Relaxed structures from a DFT study of the Si vacancy on Pd-terminated Fe2P-type Pd2Si(10-11)

They can include metastable forms and reference structures, such as a clean host or a free molecule. Learned potentials proposed many of the starting structures, and made any amorphous part.

A slab (Pd57Si29), relaxed in r2SCAN with the first 36 atoms held:
86
Lattice="9.7071 6.6082 0 -9.7071 6.6082 0 0 0 24" pbc="T T F"
Si -6.471 4.482 6.5
Si 0 4.482 6.5
Si 6.471 4.482 6.5
Pd -2.379 4.156 6.704
Pd 4.092 4.156 6.704
Pd 0.856 10.764 6.704
Pd -7.745 6.708 7.174
Pd -1.273 6.708 7.174
Pd 5.198 6.708 7.174
Pd 1.523 2.898 7.49
Pd -1.713 9.506 7.49
Pd 4.759 9.506 7.49
Pd -4.509 5.696 7.806
Pd 1.962 5.696 7.806
Pd -1.273 12.304 7.806
Pd -2.379 1.64 8.276
Pd -5.615 8.248 8.276
Pd 0.856 8.248 8.276
Si 0 1.314 8.48
Si -3.236 7.922 8.48
Si 3.236 7.922 8.48
Si -3.236 3.826 8.975
Pd -0.689 3.826 8.975
Si 3.236 3.826 8.975
Pd -3.925 10.434 8.975
Si 0 10.434 8.975
Pd 2.547 10.434 8.975
Si -6.471 6.338 9.469
Si 0 6.338 9.469
Si 6.471 6.338 9.469
Pd -2.379 6.011 9.673
Pd 4.092 6.011 9.673
Pd 0.856 12.619 9.673
Pd 1.962 1.955 10.143
Pd -1.273 8.563 10.143
Pd 5.198 8.563 10.143
Pd -4.944 4.759 10.444
Pd 1.522 4.769 10.426
Pd -1.692 11.37 10.437
Pd -1.301 0.965 10.798
Pd -4.543 7.56 10.784
Pd 2.002 7.585 10.79
Pd -2.426 3.537 11.293
Pd 4.067 3.526 11.323
Pd 0.896 10.123 11.321
Si -0.047 3.167 11.389
Si 3.274 9.749 11.42
Si -3.257 9.79 11.366
Pd -0.679 5.736 11.948
Pd 5.827 5.701 11.943
Pd -7.141 5.811 11.885
Si -3.28 5.692 11.99
Si 3.22 5.723 11.96
Si -0.002 12.324 11.952
Si 0.004 8.17 12.427
Si -6.459 8.202 12.484
Pd 0.845 1.282 12.603
Pd 4.137 7.849 12.625
Pd -2.411 7.913 12.581
Si 6.522 8.29 12.637
Pd 1.794 3.942 13.036
Pd -1.299 10.48 13.047
Pd -4.653 3.853 13.132
Pd 8.077 6.632 13.546
Pd -4.89 6.686 13.534
Pd 1.574 6.688 13.532
Pd -1.217 2.826 13.722
Pd 2.311 9.543 13.833
Pd -4.435 9.429 13.863
Si -6.472 5.1 14.239
Pd -2.486 5.343 14.212
Si -0.138 5.038 14.325
Si 6.425 5.018 14.311
Pd 4.01 5.278 14.274
Pd 0.839 11.911 14.262
Pd 5.758 7.386 14.789
Pd -7.225 7.49 14.837
Pd -0.767 7.454 14.783
Si 0.065 1.049 14.933
Si 3.18 3.135 14.93
Si -3.13 7.614 14.947
Si 3.409 7.596 14.942
Si 0.131 9.72 14.987
Pd 0.9 3.196 15.486
Pd -2.215 9.774 15.476
Pd 1.487 8.132 16.092

A slab (Pd57Si29), relaxed in r2SCAN with the first 36 atoms held:
86
Lattice="9.7071 6.6082 0 -9.7071 6.6082 0 0 0 24" pbc="T T F"
Si -6.471 4.482 6.5
Si 0 4.482 6.5
Si 6.471 4.482 6.5
Pd -2.379 4.156 6.704
Pd 4.092 4.156 6.704
Pd 0.856 10.764 6.704
Pd -7.745 6.708 7.174
Pd -1.273 6.708 7.174
Pd 5.198 6.708 7.174
Pd 1.523 2.898 7.49
Pd -1.713 9.506 7.49
Pd 4.759 9.506 7.49
Pd -4.509 5.696 7.806
Pd 1.962 5.696 7.806
Pd -1.273 12.304 7.806
Pd -2.379 1.64 8.276
Pd -5.615 8.248 8.276
Pd 0.856 8.248 8.276
Si 0 1.314 8.48
Si -3.236 7.922 8.48
Si 3.236 7.922 8.48
Si -3.236 3.826 8.975
Pd -0.689 3.826 8.975
Si 3.236 3.826 8.975
Pd -3.925 10.434 8.975
Si 0 10.434 8.975
Pd 2.547 10.434 8.975
Si -6.471 6.338 9.469
Si 0 6.338 9.469
Si 6.471 6.338 9.469
Pd -2.379 6.011 9.673
Pd 4.092 6.011 9.673
Pd 0.856 12.619 9.673
Pd 1.962 1.955 10.143
Pd -1.273 8.563 10.143
Pd 5.198 8.563 10.143
Pd -4.939 4.779 10.432
Pd 1.539 4.776 10.429
Pd -1.699 11.386 10.398
Pd -1.287 0.967 10.809
Pd -4.434 7.606 10.781
Pd 1.976 7.597 10.784
Pd 4.114 3.521 11.302
Pd -2.382 3.556 11.345
Si -3.211 9.727 11.348
Pd 0.795 10.139 11.3
Si -0.008 3.18 11.38
Si 3.187 9.798 11.408
Pd -7.174 5.719 11.933
Pd -0.635 5.824 11.906
Pd 5.827 5.802 11.918
Si 3.269 5.729 11.95
Si -3.245 5.777 11.987
Si -0.03 12.333 11.974
Si -6.439 8.191 12.48
Si 6.509 8.217 12.502
Pd 0.855 1.315 12.63
Pd 4.104 7.904 12.607
Si 0.044 8.257 12.602
Pd -2.352 7.889 12.744
Pd 1.911 3.906 13.012
Pd -4.663 3.955 13.041
Pd -1.549 10.518 12.994
Pd 1.622 6.63 13.516
Pd -4.925 6.706 13.482
Pd 8.056 6.69 13.575
Pd 2.021 9.435 13.708
Pd -4.248 9.564 13.829
Pd -1.213 2.786 13.923
Si -0.023 4.98 14.238
Pd -2.384 5.273 14.196
Pd 0.773 11.932 14.216
Si -6.566 5.067 14.309
Pd 4.028 5.315 14.319
Si 6.396 5.15 14.39
Pd 5.707 7.537 14.85
Si 3.324 3.023 14.856
Pd -7.196 7.413 14.896
Pd -0.578 7.444 14.853
Si 3.286 7.676 14.936
Si 0.137 0.977 15.01
Si -3.3 3.204 14.958
Si -2.183 9.133 14.983
Pd 1.035 3.164 15.456
Pd 4.12 9.828 15.491
Pd -1.474 11.239 15.701

A slab (Pd57Si29), relaxed in r2SCAN with the first 36 atoms held:
86
Lattice="9.7071 6.6082 0 -9.7071 6.6082 0 0 0 24" pbc="T T F"
Si -6.471 4.482 6.5
Si 0 4.482 6.5
Si 6.471 4.482 6.5
Pd -2.379 4.156 6.704
Pd 4.092 4.156 6.704
Pd 0.856 10.764 6.704
Pd -7.745 6.708 7.174
Pd -1.273 6.708 7.174
Pd 5.198 6.708 7.174
Pd 1.523 2.898 7.49
Pd -1.713 9.506 7.49
Pd 4.759 9.506 7.49
Pd -4.509 5.696 7.806
Pd 1.962 5.696 7.806
Pd -1.273 12.304 7.806
Pd -2.379 1.64 8.276
Pd -5.615 8.248 8.276
Pd 0.856 8.248 8.276
Si 0 1.314 8.48
Si -3.236 7.922 8.48
Si 3.236 7.922 8.48
Si -3.236 3.826 8.975
Pd -0.689 3.826 8.975
Si 3.236 3.826 8.975
Pd -3.925 10.434 8.975
Si 0 10.434 8.975
Pd 2.547 10.434 8.975
Si -6.471 6.338 9.469
Si 0 6.338 9.469
Si 6.471 6.338 9.469
Pd -2.379 6.011 9.673
Pd 4.092 6.011 9.673
Pd 0.856 12.619 9.673
Pd 1.962 1.955 10.143
Pd -1.273 8.563 10.143
Pd 5.198 8.563 10.143
Pd -4.942 4.772 10.421
Pd 1.528 4.777 10.439
Pd -1.701 11.368 10.458
Pd -1.299 0.956 10.806
Pd -4.528 7.568 10.811
Pd 2.041 7.596 10.806
Pd -2.386 3.558 11.24
Si -3.259 9.773 11.342
Pd 0.879 10.112 11.253
Si -0.023 3.149 11.359
Pd 4.076 3.534 11.37
Si 3.283 9.75 11.42
Pd -7.138 5.724 11.928
Pd -0.68 5.791 11.942
Pd 5.82 5.82 11.899
Si -3.254 5.717 11.979
Si 3.228 5.743 11.964
Si 0.006 12.319 11.969
Si -6.442 8.143 12.476
Si 0.026 8.19 12.486
Pd 0.86 1.249 12.584
Pd -2.424 7.956 12.637
Si 6.529 8.314 12.575
Pd 4.173 7.853 12.755
Pd -4.57 3.838 13.01
Pd 1.763 3.926 13.056
Pd -1.198 10.468 13.059
Pd 1.587 6.655 13.546
Pd -1.189 2.8 13.632
Pd -4.914 6.583 13.56
Pd 7.967 6.606 13.564
Pd 2.094 9.456 13.686
Si 6.414 4.724 13.978
Pd -4.63 9.294 13.991
Pd -2.478 5.302 14.22
Pd 4.086 5.305 14.234
Si -0.138 5.043 14.329
Pd 0.848 11.947 14.309
Si -6.474 4.98 14.352
Pd -0.754 7.42 14.828
Pd -7.204 7.574 14.812
Si 0.05 1.023 14.893
Si -3.157 7.525 14.977
Si 3.376 7.56 14.997
Si 3.076 3.263 15.066
Si 0.091 9.752 15.077
Pd -2.267 9.699 15.414
Pd 4.232 9.696 15.414
Pd 0.801 3.178 15.521
Pd 1.493 8.219 16.14
